Relaxed point defects in Te2O4ICu (Pca21)

Each is one defect in a periodic cell, named by the atoms that it adds and removes. Nearby atoms may have rearranged, and its site needn't be the most stable one. Unless it was free, the lattice is the bulk crystal's, which may come from another functional.

Sb in place of one Te atom (Cu16I16O64SbTe31, charge -1), loosely relaxed in r2SCAN+rVV10:
128
Lattice="0 0 -11.1776 11.0021 0 -5.5888 0 -19.2387 0" pbc="T T T"
O 8.979 -2.602 -15.724
I 10.973 -7.852 -15.53
O 8.997 -15.856 -14.875
Te 8.409 -17.653 -14.622
O 6.627 -14.302 -14.32
O 9.38 -4.931 -14.313
Cu 6.836 -9.624 -14.138
Cu 9.588 -9.616 -14.138
O 9.845 -18.223 -13.496
O 7.05 -0.955 -13.506
Te 8.106 -14.816 -13.226
Te 5.373 -4.43 -13.207
Te 10.847 -4.427 -13.192
O 4.814 -2.635 -12.955
O 7.568 -16.612 -12.942
O 10.336 -2.621 -12.937
I 5.456 -11.393 -12.731
I 10.951 -11.389 -12.73
I 8.207 -7.852 -12.735
O 1.976 -3.372 -12.158
O 4.783 -15.869 -12.079
O 10.289 -15.857 -12.082
O 7.506 -3.339 -12.088
Te 5.369 -17.67 -11.821
Te 10.878 -17.653 -11.829
Te 2.605 -1.622 -11.85
Te 8.098 -1.544 -11.826
O 1.654 -14.302 -11.524
O 7.143 -14.305 -11.523
O 4.42 -4.959 -11.527
O 9.86 -4.914 -11.517
Cu 1.333 -9.62 -11.344
Cu 4.089 -9.622 -11.343
Cu 6.834 -9.622 -11.346
Cu 9.586 -9.618 -11.344
O 3.927 -18.229 -10.702
O 9.446 -18.226 -10.701
O 1.186 -1.005 -10.711
O 6.709 -0.921 -10.704
Te 0.171 -14.817 -10.436
Te 5.663 -14.827 -10.435
Te 2.926 -4.482 -10.41
Te 8.374 -4.366 -10.411
O 0.718 -16.611 -10.152
O 3.438 -2.663 -10.198
O 8.964 -2.578 -10.169
O 6.215 -16.62 -10.145
I 2.72 -11.387 -9.938
I 8.225 -11.387 -9.939
I 5.475 -7.863 -9.947
I 10.971 -7.848 -9.94
O 3.492 -15.869 -9.285
O 8.99 -15.863 -9.291
O 0.756 -3.402 -9.287
O 6.321 -3.379 -9.348
Te 2.901 -17.665 -9.032
Te 8.403 -17.659 -9.035
Te 5.627 -1.668 -8.982
Te 0.174 -1.615 -9.027
O 3.807 -4.998 -8.786
O 1.128 -14.302 -8.731
O 6.623 -14.305 -8.731
O 9.361 -4.885 -8.729
Cu 1.339 -9.622 -8.546
Cu 4.087 -9.617 -8.55
Cu 6.838 -9.621 -8.548
Cu 9.589 -9.618 -8.549
O 4.333 -18.234 -7.904
O 9.835 -18.23 -7.903
O 1.622 -1.016 -7.919
O 7.071 -0.991 -7.887
Te 2.608 -14.821 -7.639
Te 8.105 -14.819 -7.644
Sb 5.403 -4.565 -7.645
Te 10.861 -4.364 -7.65
O 2.058 -16.612 -7.35
O 7.562 -16.614 -7.356
O 4.821 -2.666 -7.41
O 10.301 -2.57 -7.377
I 5.451 -11.387 -7.142
I 10.956 -11.391 -7.141
I 2.703 -7.854 -7.149
I 8.219 -7.854 -7.146
O 4.783 -15.865 -6.494
O 10.289 -15.859 -6.497
O 2.025 -3.406 -6.492
O 7.557 -3.355 -6.487
Te 2.667 -1.638 -6.254
Te 5.376 -17.661 -6.245
Te 10.876 -17.656 -6.242
Te 8.126 -1.563 -6.248
O 1.65 -14.297 -5.934
O 7.149 -14.301 -5.938
O 4.346 -5.018 -5.899
O 9.919 -4.899 -5.934
Cu 1.337 -9.618 -5.756
Cu 4.083 -9.616 -5.754
Cu 6.838 -9.619 -5.755
Cu 9.584 -9.621 -5.758
O 3.95 -18.234 -5.111
O 9.444 -18.223 -5.111
O 1.235 -0.992 -5.131
O 6.695 -0.973 -5.11
Te 0.171 -14.816 -4.843
Te 5.669 -14.821 -4.847
Te 2.922 -4.458 -4.818
Te 8.428 -4.394 -4.848
O 0.718 -16.61 -4.561
O 6.223 -16.613 -4.565
O 3.486 -2.654 -4.572
I 2.72 -11.384 -4.343
I 8.227 -11.387 -4.347
I 5.481 -7.856 -4.348
O 3.502 -15.865 -3.698
O 6.268 -3.37 -3.705
O 0.726 -3.339 -3.72
Te 5.645 -1.592 -3.46
Te 0.16 -1.545 -3.484
Te 2.908 -17.662 -3.447
O 1.135 -14.3 -3.142
O 3.893 -4.959 -3.115
Cu 1.333 -9.621 -2.959
Cu 4.092 -9.616 -2.958
O 4.335 -18.238 -2.316
O 1.567 -0.938 -2.337
Te 2.615 -14.821 -2.051
O 2.063 -16.614 -1.768
I 2.701 -7.855 -1.555

Sb in place of one Te atom (Cu16I16O64SbTe31, charge +1), loosely relaxed in r2SCAN+rVV10:
128
Lattice="0 0 -11.1776 11.0021 0 -5.5888 0 -19.2387 0" pbc="T T T"
I 10.992 -7.858 -15.501
O 8.993 -15.88 -14.908
Te 8.389 -17.663 -14.651
O 6.608 -14.327 -14.34
O 9.475 -4.927 -14.269
Cu 6.855 -9.632 -14.135
Cu 9.587 -9.623 -14.142
O 9.812 -18.274 -13.519
O 7.123 -0.98 -13.497
Te 8.095 -14.819 -13.246
Te 10.993 -4.403 -13.167
Te 5.389 -4.379 -13.11
O 7.559 -16.622 -12.973
O 10.365 -2.618 -12.986
O 4.848 -2.571 -12.848
I 5.444 -11.382 -12.72
I 10.959 -11.383 -12.726
I 8.213 -7.848 -12.708
O 4.752 -15.868 -12.115
O 10.262 -15.88 -12.115
O 7.602 -3.354 -12.136
O 2.021 -3.313 -12.004
Te 5.365 -17.647 -11.866
Te 8.24 -1.574 -11.91
Te 2.607 -1.452 -11.88
Te 10.861 -17.664 -11.85
O 1.633 -14.327 -11.545
O 7.142 -14.315 -11.545
O 10.024 -4.892 -11.509
Cu 1.335 -9.624 -11.355
Cu 6.822 -9.623 -11.352
O 4.391 -4.794 -11.397
Cu 4.085 -9.617 -11.337
Cu 9.596 -9.627 -11.341
O 3.957 -18.284 -10.726
O 9.433 -18.272 -10.726
O 6.822 -0.983 -10.732
O 1.201 -0.901 -10.723
Te 8.469 -4.419 -10.479
Te 0.15 -14.831 -10.447
Te 5.657 -14.813 -10.448
Te 2.876 -4.207 -10.396
O 0.686 -16.635 -10.19
O 6.199 -16.618 -10.191
O 9.042 -2.623 -10.214
O 3.473 -2.42 -10.191
I 2.715 -11.375 -9.924
I 8.207 -11.37 -9.932
I 5.47 -7.819 -9.924
I 11 -7.849 -9.931
O 3.497 -15.883 -9.32
O 8.992 -15.881 -9.319
O 6.467 -3.417 -9.277
O 0.832 -3.319 -9.327
Te 5.74 -1.665 -9.231
Te 2.899 -17.668 -9.058
Te 8.376 -17.66 -9.062
Te 0.167 -1.545 -9.066
O 1.112 -14.333 -8.752
O 6.611 -14.321 -8.752
O 9.317 -4.912 -8.717
Cu 4.095 -9.622 -8.552
Cu 6.822 -9.621 -8.552
Cu 9.604 -9.625 -8.56
Cu 1.357 -9.618 -8.521
O 3.889 -4.28 -8.389
O 4.324 -18.285 -7.939
O 9.785 -18.288 -7.926
O 1.56 -0.966 -7.908
O 6.905 -1.057 -7.847
Te 2.599 -14.833 -7.658
Te 8.097 -14.825 -7.653
O 4.463 -3.054 -7.699
Te 10.813 -4.431 -7.634
Sb 5.833 -4.615 -7.474
O 2.062 -16.635 -7.388
O 7.547 -16.626 -7.396
O 10.241 -2.642 -7.342
I 5.448 -11.385 -7.138
I 10.962 -11.392 -7.142
I 8.215 -7.869 -7.133
I 2.73 -7.805 -7.128
O 4.759 -15.888 -6.528
O 10.237 -15.877 -6.526
O 1.946 -3.413 -6.455
O 7.307 -3.438 -6.458
Te 5.354 -17.676 -6.273
Te 10.841 -17.662 -6.276
Te 2.572 -1.635 -6.241
Te 8.02 -1.646 -6.238
O 1.643 -14.329 -5.957
O 7.141 -14.332 -5.956
O 9.845 -4.952 -5.909
Cu 1.339 -9.625 -5.767
Cu 4.098 -9.615 -5.762
Cu 6.841 -9.628 -5.759
Cu 9.6 -9.622 -5.756
O 4.714 -4.913 -5.751
O 3.927 -18.275 -5.145
O 9.43 -18.285 -5.14
O 1.174 -1.031 -5.102
O 6.622 -1.045 -5.1
Te 0.156 -14.823 -4.863
Te 5.652 -14.836 -4.863
Te 3.137 -4.489 -4.806
Te 8.459 -4.511 -4.692
O 0.693 -16.626 -4.591
O 6.193 -16.634 -4.592
O 8.896 -2.672 -4.597
O 3.531 -2.645 -4.598
I 2.719 -11.373 -4.355
I 8.23 -11.39 -4.341
I 5.494 -7.865 -4.317
O 3.489 -15.872 -3.737
O 0.727 -3.4 -3.646
O 6.242 -3.367 -3.598
Te 2.886 -17.654 -3.481
Te 0.09 -1.613 -3.454
Te 5.64 -1.571 -3.383
O 1.107 -14.32 -3.165
Cu 1.346 -9.627 -2.955
Cu 4.081 -9.625 -2.959
O 3.884 -4.877 -3.009
O 4.308 -18.259 -2.344
O 1.518 -1.013 -2.329
Te 2.59 -14.821 -2.066
O 2.054 -16.623 -1.803
I 2.703 -7.835 -1.538
